Relaxed structures from a DFT study of an O vacancy holding one H in amorphous InGaZnO4 of low density (5.24 g/cm³)

They can include metastable forms and reference structures, such as a clean host or a free molecule. Learned potentials proposed many of the starting structures, and made any amorphous part.

A periodic cell (Ga24HIn24O95Zn24, charge -1), relaxed in r2SCAN:
168
Lattice="13.3354 0 0 0 13.3354 0 0 0 13.3354" pbc="T T T"
O 6.497 0.655 0.144
O 6.208 8.889 0.102
Ga 11.061 1.312 0.184
O 13.238 5.001 0.182
In 1.103 6.664 0.301
In 12.803 9.927 0.307
O 9.301 1.97 0.436
O 4.541 3.322 0.492
Ga 5.565 4.861 0.517
Zn 7.38 7.292 0.458
O 4.463 11.327 0.515
Ga 8.878 3.765 0.614
O 3.093 6.934 0.606
O 10.807 10.079 0.845
O 7.122 3.924 1.021
Zn 6.045 2.219 1.135
Zn 5.25 12.967 1.127
O 0.052 8.173 1.317
O 1.654 2.6 1.408
Ga 2.108 0.794 1.463
O 11.604 0.198 1.612
O 8.684 12.778 1.648
In 5.657 10.061 1.706
Zn 12.63 4.408 1.85
In 10.473 11.768 1.932
H 9.648 4.297 2.02
O 3.784 0.544 2.11
In 3.311 3.65 2.132
O 7.815 6.726 2.23
O 11.748 2.803 2.302
O 4.952 5.333 2.265
O 13.009 10.656 2.389
O 4.149 8.853 2.474
O 2.134 5.306 2.719
In 3.583 6.865 2.73
O 0.815 0.298 2.758
Ga 12.561 1.235 2.82
In 8.388 1.143 2.922
O 5.778 11.881 2.887
Ga 13.279 8.865 3.039
O 6.36 1.715 3.058
O 7.203 9.545 3.091
O 2.46 11.392 3.073
Zn 6.636 5.472 3.244
Ga 10.098 3.074 3.291
O 12.714 5.67 3.266
Ga 0.717 11.851 3.289
Ga 3.02 9.721 3.624
Ga 7.8 7.907 3.655
O 1.561 8.65 3.91
In 4.085 12.616 3.88
Ga 0.914 4.992 4.041
O 10.477 11.458 3.993
O 3.914 3.03 4.074
O 0.705 3.165 4.329
O 12.064 8.477 4.308
Ga 5.689 2.635 4.522
O 11.969 1.143 4.567
In 6.627 10.835 4.618
O 6.627 4.199 4.706
O 6.61 6.922 4.686
O 10.728 3.913 4.767
Zn 12.066 6.57 4.814
O 3.568 7.111 4.843
O 9.189 8.241 4.824
Zn 10.613 9.654 4.8
O 4.194 10.453 4.828
O 8.312 0.395 4.958
O 0.191 11.848 5.057
O 2.892 0.29 5.197
In 2.375 2.249 5.202
Zn 12.34 2.955 5.338
Ga 9.574 12.425 5.286
Zn 1.863 7.544 5.647
O 0.773 5.84 5.66
O 8.338 11.211 5.801
O 5.648 12.355 5.787
Ga 12.432 13.179 5.756
In 5.167 7.757 5.995
Ga 6.902 0.312 6.215
O 5.805 1.813 6.192
Zn 1.71 12.49 6.174
Ga 6.956 5.093 6.281
O 8.753 5.501 6.33
Ga 9.421 7.186 6.327
O 6.387 9.527 6.355
O 11.225 6.811 6.526
Zn 10.277 4.323 6.623
O 10.851 12.765 6.58
O 10.563 9.739 6.863
In 4.549 10.691 6.88
O 0.364 0.378 6.963
O 1.83 2.917 7.039
O 12.169 3.691 7.152
Zn 0.657 4.558 7.177
O 0.96 8.273 7.185
O 5.935 6.31 7.311
In 8.314 9.881 7.344
O 3.918 8.733 7.407
In 12.177 8.447 7.513
O 2.597 11.511 7.518
O 6.962 3.919 7.726
O 8.638 7.92 7.84
Zn 11.234 11.348 7.832
O 7.586 0.23 7.928
Zn 1.405 10.062 7.998
Ga 1.057 1.607 8.116
O 9.77 3.399 8.322
O 12.84 10.374 8.392
In 5.803 2.296 8.46
O 1.49 5.2 8.816
In 7.103 6.972 8.882
O 4.872 11.009 8.932
Ga 11.593 3.04 8.952
Ga 8.214 4.05 9.099
In 8.924 1.21 9.207
Zn 3.555 5.095 9.224
In 1.445 7.28 9.161
O 8.037 10.786 9.192
In 3.412 12.574 9.231
O 5.124 0.48 9.266
O 2.301 0.925 9.272
O 13.316 2.372 9.303
O 4.254 3.405 9.312
O 12.67 7.552 9.338
In 4.219 8.838 9.518
O 10.882 1.391 9.602
In 6.516 12.297 9.576
O 3.461 6.862 9.711
O 2.064 9.302 9.672
O 10.831 11.758 9.708
O 7.49 2.541 9.881
O 8.259 5.662 9.948
O 6.226 8.378 10.043
Zn 0.6 4.048 10.168
O 12.001 4.416 10.176
Zn 2.944 2.422 10.294
Zn 12.502 10.734 10.303
Ga 9.218 11.523 10.452
O 8.24 13.124 10.708
Zn 11.687 0.12 10.758
O 13.284 12.403 10.911
Ga 12.37 7.679 11.124
O 3.049 12.012 11.226
O 6.041 11.261 11.402
O 1.835 3.378 11.471
Zn 9.257 6.265 11.535
Zn 1.902 9.233 11.616
In 7.13 9.455 11.594
O 0.824 7.541 11.721
O 3.892 9.194 11.726
O 11.881 9.422 11.663
O 11.17 6.622 11.92
O 8.831 10.663 11.994
Ga 1.381 12.331 12.032
Ga 4.362 10.996 12.083
In 11.636 4.518 12.182
O 8.581 7.923 12.313
O 10.498 13.294 12.378
O 9.565 4.577 12.506
Zn 10.013 9.241 12.637
O 12.229 2.496 12.761
O 5.906 6.287 12.846
O 1.177 10.617 12.766
In 8.401 0.097 12.907
Zn 0.888 2.508 12.876
Zn 4.539 7.709 12.877
O 1.469 0.449 13.118

A periodic cell (Ga24HIn24O95Zn24, charge -1), relaxed in HSE06:
168
Lattice="13.3354 0 0 0 13.3354 0 0 0 13.3354" pbc="T T T"
O 6.486 0.67 0.134
O 6.198 8.887 0.124
Ga 11.056 1.327 0.178
O 13.218 5.032 0.194
In 1.084 6.681 0.3
In 12.797 9.93 0.306
O 9.304 1.994 0.423
O 4.531 3.342 0.522
Ga 5.561 4.87 0.539
Zn 7.371 7.285 0.476
O 4.496 11.314 0.501
Ga 8.877 3.779 0.62
O 3.058 6.954 0.642
O 10.807 10.125 0.813
O 7.12 3.93 0.996
Zn 6.044 2.234 1.131
Zn 5.25 12.962 1.117
O 0.03 8.177 1.31
O 1.673 2.598 1.404
Ga 2.11 0.795 1.456
O 11.575 0.197 1.599
O 8.666 12.806 1.627
In 5.65 10.057 1.722
Zn 12.612 4.412 1.853
In 10.433 11.783 1.912
H 9.645 4.304 2.036
O 3.778 0.524 2.1
In 3.303 3.658 2.148
O 7.818 6.736 2.25
O 11.748 2.795 2.314
O 4.951 5.356 2.278
O 13.027 10.649 2.373
O 4.157 8.854 2.503
O 0.796 0.285 2.718
In 3.577 6.87 2.749
Ga 12.543 1.212 2.808
O 2.152 5.3 2.764
In 8.375 1.136 2.937
O 5.762 11.876 2.898
Ga 13.284 8.873 3.027
O 2.456 11.379 3.042
O 6.371 1.741 3.06
O 7.198 9.565 3.098
Ga 10.095 3.051 3.284
Zn 6.618 5.509 3.28
O 12.71 5.637 3.294
Ga 0.722 11.848 3.27
Ga 3.017 9.724 3.634
Ga 7.8 7.93 3.659
O 1.561 8.649 3.9
In 4.058 12.601 3.856
O 10.466 11.458 3.96
O 3.914 3.024 4.072
Ga 0.915 4.981 4.061
O 12.064 8.485 4.282
O 0.723 3.163 4.364
Ga 5.689 2.647 4.525
O 11.981 1.123 4.558
In 6.625 10.854 4.619
O 6.607 4.218 4.732
O 6.605 6.961 4.685
O 10.697 3.861 4.778
Zn 12.077 6.597 4.813
O 9.194 8.232 4.824
Zn 10.611 9.652 4.795
O 4.145 10.505 4.846
O 3.578 7.143 4.851
O 8.314 0.382 4.962
O 0.216 11.853 5.039
O 2.895 0.296 5.169
In 2.395 2.252 5.216
Zn 12.332 2.941 5.329
Ga 9.584 12.416 5.27
Zn 1.858 7.545 5.641
O 0.784 5.839 5.669
Ga 12.453 13.168 5.746
O 8.359 11.187 5.764
O 5.675 12.346 5.815
In 5.181 7.749 6.008
Ga 6.9 0.328 6.219
O 5.803 1.821 6.186
Zn 1.734 12.492 6.167
Ga 6.968 5.068 6.316
O 8.756 5.504 6.347
Ga 9.426 7.186 6.329
O 6.381 9.536 6.329
O 11.23 6.838 6.526
Zn 10.262 4.295 6.627
O 10.872 12.738 6.551
O 0.38 0.376 6.947
O 10.57 9.73 6.864
In 4.555 10.69 6.883
O 1.85 2.903 7.047
O 12.167 3.679 7.149
Zn 0.659 4.54 7.178
O 0.96 8.28 7.185
O 5.964 6.31 7.318
In 8.306 9.881 7.312
O 3.958 8.735 7.418
In 12.182 8.45 7.527
O 2.601 11.512 7.525
O 6.968 3.899 7.753
O 8.626 7.935 7.826
Zn 11.229 11.339 7.834
O 7.553 0.317 7.944
Zn 1.401 10.068 8.016
Ga 1.068 1.592 8.115
O 9.77 3.411 8.343
O 12.834 10.365 8.403
In 5.828 2.275 8.49
O 1.494 5.197 8.815
Ga 11.594 3.031 8.948
In 7.117 6.985 8.883
O 4.868 11.016 8.926
Ga 8.219 4.055 9.12
In 1.462 7.275 9.13
O 8.037 10.861 9.104
In 8.913 1.218 9.236
Zn 3.547 5.074 9.218
In 3.415 12.565 9.236
O 5.121 0.476 9.301
O 2.31 0.91 9.268
O 13.313 2.357 9.28
O 4.282 3.393 9.322
O 12.698 7.549 9.334
In 4.226 8.825 9.519
O 10.871 1.38 9.576
In 6.502 12.293 9.583
O 3.466 6.856 9.679
O 2.08 9.282 9.666
O 10.817 11.755 9.707
O 7.505 2.555 9.918
O 8.255 5.674 9.946
O 6.238 8.386 10.036
Zn 0.61 4.022 10.156
O 12.012 4.382 10.191
Zn 2.983 2.393 10.302
Zn 12.484 10.741 10.311
Ga 9.192 11.517 10.418
Zn 11.667 0.112 10.75
O 8.226 13.117 10.714
O 13.273 12.405 10.923
Ga 12.388 7.677 11.114
O 3.046 11.995 11.223
O 6.043 11.227 11.384
O 1.844 3.349 11.455
Zn 9.263 6.267 11.539
Zn 1.906 9.227 11.609
In 7.113 9.422 11.624
O 0.827 7.542 11.731
O 3.897 9.184 11.724
O 11.891 9.408 11.665
O 11.181 6.616 11.883
O 8.829 10.594 11.913
Ga 1.378 12.324 12.028
Ga 4.367 10.984 12.075
In 11.643 4.525 12.182
O 8.574 7.905 12.343
O 10.47 13.33 12.367
O 9.59 4.598 12.536
Zn 10.02 9.229 12.623
O 12.234 2.512 12.784
O 1.158 10.613 12.751
In 8.391 0.163 12.898
Zn 0.901 2.489 12.867
O 5.884 6.29 12.864
Zn 4.517 7.705 12.905
O 1.489 0.441 13.109

A periodic cell (Ga24HIn24O95Zn24, charge +1), relaxed in r2SCAN:
168
Lattice="13.3354 0 0 0 13.3354 0 0 0 13.3354" pbc="T T T"
O 13.161 5.012 0.021
O 6.246 8.976 0.07
Ga 11.085 1.293 0.231
In 1.032 6.588 0.248
In 12.911 9.831 0.299
Zn 7.432 7.417 0.367
O 9.351 1.928 0.55
O 3 7.032 0.509
O 4.474 11.348 0.494
O 6.684 0.662 0.647
O 4.718 3.395 0.713
Zn 5.016 13.115 0.705
Ga 5.74 4.945 0.822
Zn 0.052 3.374 0.893
O 10.944 9.962 0.878
Ga 9.143 3.774 1.022
Ga 1.995 0.899 1.245
Zn 6.191 2.372 1.433
O 1.731 2.688 1.427
O 7.298 4.025 1.373
O 0.129 8.115 1.38
O 8.705 12.404 1.443
O 11.594 0.129 1.627
In 5.733 10.126 1.688
O 3.684 0.56 1.839
In 10.578 11.666 1.907
O 8.081 6.898 2.141
O 12.025 2.771 2.162
In 3.283 3.812 2.161
O 4.706 5.524 2.336
H 8.053 5.936 2.264
O 4.155 8.946 2.358
O 13.295 10.643 2.377
O 0.847 0.283 2.618
O 1.824 5.383 2.556
In 3.206 7.074 2.607
In 7.474 0.06 2.739
Ga 12.535 1.162 2.854
Ga 10.798 4.096 2.952
O 5.912 11.921 2.968
Ga 0.094 8.888 3.065
O 7.21 9.506 3.121
O 5.985 1.488 3.316
O 12.159 5.432 3.277
Ga 0.916 11.898 3.297
O 2.719 11.512 3.463
Ga 7.781 7.862 3.722
Ga 3.219 9.779 3.689
In 4.256 13.062 3.737
Ga 0.524 4.875 3.768
O 1.798 8.543 3.811
O 10.435 11.347 3.953
O 3.84 3.179 4.143
Zn 5.233 5.654 4.16
O 0.558 3.109 4.312
O 12.226 8.521 4.357
O 11.963 0.995 4.566
O 8.228 0.262 4.738
Ga 5.557 2.626 4.736
O 10.604 3.648 4.743
O 6.529 7.014 4.727
Zn 12.038 6.614 4.801
O 3.669 6.812 4.817
O 9.211 8.17 4.84
Zn 10.641 9.574 4.785
In 6.604 10.646 4.754
O 6.275 4.275 4.961
O 4.503 9.84 4.975
O 0.328 11.86 5.044
O 2.976 0.491 5.144
In 2.261 2.391 5.232
Ga 9.581 12.379 5.221
Zn 12.208 2.782 5.366
O 0.632 5.791 5.416
Zn 1.885 7.34 5.573
O 5.568 12.303 5.708
Ga 12.486 13.085 5.776
O 8.297 11.269 5.89
In 5.122 7.885 6.074
Zn 1.848 12.618 6.109
Ga 6.927 0.175 6.186
O 5.862 1.712 6.304
O 8.752 5.479 6.303
Ga 6.961 5.114 6.435
Ga 9.448 7.154 6.391
O 11.253 6.827 6.534
O 10.852 12.719 6.524
Zn 10.179 4.165 6.56
O 6.467 9.537 6.626
O 10.572 9.733 6.838
In 4.571 10.719 6.94
O 0.397 0.373 6.968
Zn 0.543 4.598 7.048
O 1.709 2.945 7.101
O 1.024 8.228 7.08
O 12.147 3.56 7.188
O 5.941 6.39 7.371
In 12.237 8.462 7.442
In 8.406 9.895 7.442
O 3.852 8.777 7.477
O 2.651 11.563 7.462
O 6.979 3.937 7.832
Zn 11.26 11.334 7.802
O 7.628 0.118 7.896
O 8.706 7.901 7.909
Zn 1.492 10.044 7.904
Ga 0.997 1.598 8.175
O 9.739 3.361 8.347
O 12.907 10.382 8.29
In 5.844 2.269 8.467
O 1.455 5.257 8.661
In 7.145 7.003 8.948
Ga 11.579 2.988 8.97
O 4.88 11.024 8.993
Zn 3.587 5.15 9.092
In 1.458 7.32 9.092
In 8.932 1.185 9.151
O 4.289 3.464 9.152
Ga 8.221 4.025 9.204
In 3.431 12.599 9.236
O 5.155 0.488 9.32
O 2.316 0.945 9.273
O 12.695 7.587 9.282
O 8.05 10.73 9.323
O 10.9 1.3 9.505
O 13.309 2.251 9.523
In 4.23 8.826 9.552
In 6.541 12.292 9.604
O 3.436 6.862 9.709
O 2.06 9.336 9.654
O 10.862 11.703 9.683
O 7.505 2.472 9.911
O 8.228 5.636 10.039
Zn 0.602 4.201 10.059
O 6.223 8.376 10.114
Zn 3.019 2.522 10.153
O 11.985 4.385 10.16
Zn 12.579 10.683 10.216
Ga 9.275 11.531 10.498
Zn 11.67 0.031 10.7
O 8.276 13.135 10.734
O 0.004 12.391 10.804
Ga 12.349 7.689 11.059
O 3.105 12.031 11.237
O 1.794 3.336 11.318
O 6.071 11.337 11.47
Zn 9.191 6.229 11.639
Zn 1.918 9.147 11.602
O 11.941 9.446 11.633
In 7.204 9.54 11.553
Zn 0.558 1.909 11.657
O 0.781 7.535 11.699
O 3.905 9.167 11.729
O 11.111 6.666 11.836
Ga 1.401 12.243 11.961
O 8.909 10.715 12.063
Ga 4.378 10.943 12.058
In 11.531 4.583 12.152
O 8.62 7.99 12.26
O 10.573 13.312 12.351
Zn 10.094 9.251 12.621
O 12.283 2.433 12.708
O 9.54 4.599 12.734
O 1.25 10.581 12.753
In 8.498 0.119 12.893
O 1.372 0.49 12.896
Zn 4.576 7.713 12.923
O 5.959 6.313 13.038

A periodic cell (Ga24HIn24O95Zn24, charge +1), relaxed in HSE06:
168
Lattice="13.3354 0 0 0 13.3354 0 0 0 13.3354" pbc="T T T"
O 13.174 5.015 0.024
O 6.242 8.977 0.089
Ga 11.077 1.302 0.227
In 1.019 6.604 0.243
In 12.907 9.84 0.301
Zn 7.421 7.41 0.377
O 9.352 1.952 0.538
O 2.975 7.035 0.538
O 4.505 11.347 0.476
O 6.671 0.676 0.632
O 4.705 3.404 0.733
Zn 5.003 13.124 0.694
Ga 5.731 4.945 0.833
Zn 0.05 3.383 0.917
O 10.945 10.007 0.855
Ga 9.144 3.791 1.02
Ga 1.992 0.904 1.25
Zn 6.195 2.384 1.427
O 1.738 2.689 1.438
O 7.297 4.034 1.352
O 0.104 8.116 1.364
O 8.681 12.445 1.432
O 11.562 0.127 1.62
In 5.717 10.125 1.697
O 3.674 0.543 1.844
In 10.529 11.68 1.892
O 12.034 2.766 2.184
In 3.28 3.814 2.18
O 8.107 6.934 2.151
O 4.7 5.523 2.347
H 8.142 5.979 2.284
O 4.154 8.941 2.369
O 13.331 10.63 2.362
O 0.825 0.265 2.59
O 1.84 5.373 2.597
In 3.208 7.067 2.623
In 7.45 0.061 2.744
Ga 12.515 1.14 2.843
Ga 10.8 4.09 2.965
Ga 0.101 8.886 3.048
O 5.893 11.932 2.972
O 7.193 9.531 3.131
O 6.004 1.509 3.309
O 12.164 5.414 3.308
Ga 0.921 11.893 3.287
O 2.718 11.5 3.461
Ga 7.785 7.894 3.726
Ga 3.219 9.77 3.697
In 4.234 13.048 3.727
Ga 0.532 4.874 3.796
O 1.799 8.535 3.8
O 10.417 11.347 3.928
O 3.842 3.166 4.147
Zn 5.252 5.673 4.16
O 12.227 8.526 4.328
O 0.578 3.12 4.353
O 11.977 0.985 4.561
O 8.216 0.246 4.733
Ga 5.564 2.633 4.733
O 10.585 3.62 4.745
O 6.528 7.044 4.711
Zn 12.054 6.634 4.807
O 3.68 6.83 4.825
O 9.212 8.175 4.845
Zn 10.648 9.577 4.784
In 6.591 10.66 4.762
O 6.269 4.284 4.972
O 4.494 9.851 4.984
O 0.336 11.865 5.03
O 2.968 0.489 5.124
In 2.277 2.388 5.245
Ga 9.577 12.371 5.21
Zn 12.204 2.775 5.358
O 0.636 5.799 5.432
Zn 1.886 7.346 5.574
O 5.574 12.3 5.724
Ga 12.494 13.079 5.768
O 8.304 11.252 5.869
In 5.141 7.887 6.075
Zn 1.851 12.614 6.109
Ga 6.92 0.186 6.187
O 5.857 1.718 6.3
O 8.758 5.486 6.312
Ga 6.973 5.103 6.445
Ga 9.454 7.161 6.394
O 11.257 6.857 6.536
O 10.863 12.695 6.499
Zn 10.167 4.146 6.559
O 6.469 9.543 6.611
O 10.58 9.731 6.842
In 4.572 10.706 6.945
O 0.4 0.365 6.962
O 1.723 2.926 7.107
Zn 0.546 4.578 7.051
O 1.022 8.24 7.084
O 12.144 3.55 7.189
O 5.98 6.401 7.364
In 8.404 9.897 7.421
In 12.237 8.467 7.465
O 3.888 8.765 7.484
O 2.658 11.557 7.461
O 6.979 3.924 7.832
Zn 11.251 11.333 7.811
O 7.622 0.15 7.893
O 8.705 7.916 7.902
Zn 1.479 10.056 7.927
Ga 0.999 1.583 8.176
O 12.895 10.377 8.313
O 9.735 3.366 8.355
In 5.847 2.264 8.472
O 1.457 5.254 8.662
In 7.161 7.017 8.944
Ga 11.574 2.98 8.969
O 4.879 11.03 8.982
Zn 3.562 5.125 9.101
In 1.472 7.318 9.066
In 8.915 1.188 9.163
O 4.304 3.451 9.171
Ga 8.217 4.027 9.201
In 3.442 12.59 9.233
O 5.16 0.484 9.321
O 2.32 0.922 9.263
O 12.72 7.58 9.282
O 8.053 10.781 9.261
O 10.876 1.299 9.493
O 13.301 2.234 9.508
In 4.238 8.805 9.553
O 2.078 9.317 9.647
In 6.534 12.286 9.598
O 3.434 6.854 9.693
O 10.843 11.707 9.691
O 7.503 2.478 9.913
Zn 0.603 4.176 10.047
O 8.222 5.64 10.024
O 6.237 8.384 10.102
Zn 3.046 2.478 10.16
O 11.989 4.352 10.179
Zn 12.554 10.702 10.237
Ga 9.247 11.532 10.485
Zn 11.641 0.033 10.699
O 8.257 13.136 10.746
O 13.321 12.403 10.832
Ga 12.365 7.688 11.053
O 3.102 12.015 11.227
O 1.808 3.318 11.296
O 6.07 11.305 11.441
Zn 9.203 6.224 11.625
Zn 1.922 9.145 11.593
O 11.946 9.431 11.638
In 7.189 9.513 11.579
Zn 0.575 1.912 11.683
O 0.784 7.536 11.708
O 3.911 9.158 11.725
O 11.125 6.657 11.807
O 8.9 10.663 12.014
Ga 4.383 10.933 12.046
Ga 1.402 12.241 11.958
In 11.548 4.591 12.158
O 10.54 0.003 12.348
O 8.613 7.968 12.275
Zn 10.097 9.238 12.612
O 12.294 2.429 12.727
O 9.569 4.608 12.741
O 1.23 10.579 12.735
In 8.482 0.181 12.891
O 1.405 0.484 12.895
Zn 4.554 7.706 12.941
O 5.94 6.314 13.057

A periodic cell (Ga24HIn24O95Zn24, charge +1), relaxed in r2SCAN:
168
Lattice="13.3354 0 0 0 13.3354 0 0 0 13.3354" pbc="T T T"
O 13.14 5.101 0.133
O 6.234 8.899 0.114
Ga 11.071 1.355 0.268
H 9.867 5.686 0.258
In 12.899 9.808 0.32
O 9.338 2.025 0.517
In 1.106 6.62 0.461
Zn 7.434 7.332 0.49
O 4.446 11.277 0.507
O 6.679 0.602 0.642
O 4.645 3.329 0.62
Ga 5.674 4.86 0.649
O 3.119 6.904 0.633
Zn 5.021 13.025 0.722
Zn 0.088 3.434 0.946
O 10.928 9.994 0.908
Ga 2.013 0.924 1.238
Ga 9.063 3.709 1.329
Zn 6.051 2.273 1.42
O 1.755 2.713 1.448
O 7.195 3.932 1.452
O 0.108 8.157 1.481
O 8.783 12.453 1.488
O 11.599 0.199 1.653
In 5.695 10.063 1.724
O 3.704 0.561 1.814
In 10.665 11.699 1.977
O 12.046 2.812 2.193
In 3.332 3.805 2.209
O 4.899 5.387 2.337
O 7.862 6.714 2.258
O 4.112 8.904 2.397
O 13.18 10.739 2.389
O 0.867 0.312 2.616
O 1.872 5.393 2.6
In 7.465 0.016 2.756
In 3.495 6.923 2.758
Ga 12.574 1.202 2.878
O 5.894 11.898 2.956
Ga 10.834 4.088 3.056
Ga 0.023 8.991 3.135
Zn 6.686 5.384 3.223
O 7.173 9.485 3.162
O 5.953 1.427 3.296
O 12.164 5.441 3.334
Ga 0.923 11.922 3.295
O 2.721 11.521 3.402
Ga 7.809 7.842 3.716
Ga 3.162 9.768 3.704
In 4.246 13.06 3.742
Ga 0.555 4.916 3.818
O 1.654 8.752 3.964
O 10.424 11.388 4.01
O 3.87 3.134 4.157
O 0.595 3.148 4.361
O 12.131 8.547 4.376
O 12.013 1.016 4.592
Ga 5.612 2.652 4.681
O 6.628 4.145 4.714
O 8.193 0.277 4.758
O 10.635 3.608 4.812
O 6.612 6.845 4.751
Zn 10.595 9.617 4.848
In 6.572 10.633 4.775
Zn 12.044 6.654 4.856
O 3.506 6.938 4.856
O 9.179 8.22 4.895
O 4.48 9.842 4.965
O 0.322 11.865 5.041
O 2.931 0.466 5.136
In 2.299 2.391 5.268
Ga 9.541 12.406 5.267
Zn 12.261 2.777 5.433
O 0.596 5.841 5.457
Zn 1.793 7.48 5.577
O 5.534 12.286 5.721
Ga 12.473 13.072 5.788
O 8.256 11.286 5.919
In 5.071 7.789 5.962
Zn 1.829 12.604 6.127
Ga 6.873 0.178 6.188
Ga 6.921 5.197 6.22
O 5.792 1.712 6.258
O 8.746 5.511 6.345
Ga 9.436 7.181 6.423
Zn 10.156 4.181 6.566
O 11.239 6.856 6.594
O 6.445 9.461 6.603
O 10.833 12.747 6.55
O 10.534 9.765 6.905
In 4.535 10.641 6.944
O 0.364 0.315 7.031
Zn 0.547 4.601 7.041
O 1.682 2.913 7.127
O 0.947 8.294 7.127
O 12.156 3.569 7.231
O 5.856 6.34 7.313
In 8.357 9.892 7.449
In 12.175 8.483 7.545
O 3.862 8.701 7.483
O 2.627 11.544 7.48
O 6.926 3.956 7.648
O 7.581 0.15 7.897
Zn 11.216 11.376 7.851
O 8.694 7.912 7.959
Zn 1.414 10.1 7.973
Ga 0.964 1.571 8.205
O 9.719 3.372 8.323
In 5.803 2.291 8.391
O 12.843 10.402 8.376
O 1.448 5.262 8.65
In 7.04 7.018 8.845
Ga 11.547 2.986 8.976
Ga 8.15 4.07 9.023
In 1.478 7.333 9.023
O 4.854 11.013 8.989
O 4.265 3.465 9.143
Zn 3.589 5.159 9.085
In 8.87 1.218 9.165
In 3.411 12.596 9.234
O 5.121 0.503 9.294
O 2.275 0.933 9.326
O 8.004 10.758 9.315
O 12.728 7.583 9.369
O 10.835 1.332 9.544
O 13.269 2.24 9.549
In 4.216 8.815 9.559
In 6.493 12.3 9.61
O 3.412 6.853 9.743
O 2.046 9.328 9.677
O 10.809 11.735 9.733
O 7.442 2.553 9.824
O 8.181 5.655 9.942
Zn 0.588 4.197 10.021
O 6.214 8.36 10.118
Zn 3.005 2.526 10.157
O 11.951 4.383 10.174
Zn 12.508 10.71 10.293
Ga 9.201 11.549 10.502
Zn 11.627 0.061 10.721
O 13.291 12.416 10.843
O 8.227 13.167 10.752
Ga 12.381 7.703 11.144
O 3.075 12.015 11.241
O 1.763 3.356 11.306
Zn 9.23 6.472 11.287
O 6.028 11.305 11.469
Zn 1.903 9.143 11.622
In 7.152 9.503 11.606
Zn 0.545 1.916 11.659
O 3.889 9.128 11.749
O 11.871 9.44 11.673
O 11.077 6.621 11.785
O 0.731 7.606 11.937
Ga 1.375 12.258 11.973
O 8.833 10.748 12.081
Ga 4.337 10.914 12.063
In 11.619 4.59 12.171
O 8.618 7.986 12.324
O 10.56 0.042 12.386
O 12.27 2.509 12.737
Zn 10.035 9.334 12.681
O 1.215 10.595 12.759
In 8.5 0.103 12.924
O 1.358 0.517 12.896
O 5.996 6.255 12.941
Zn 4.583 7.665 12.94
O 9.647 4.852 13.145
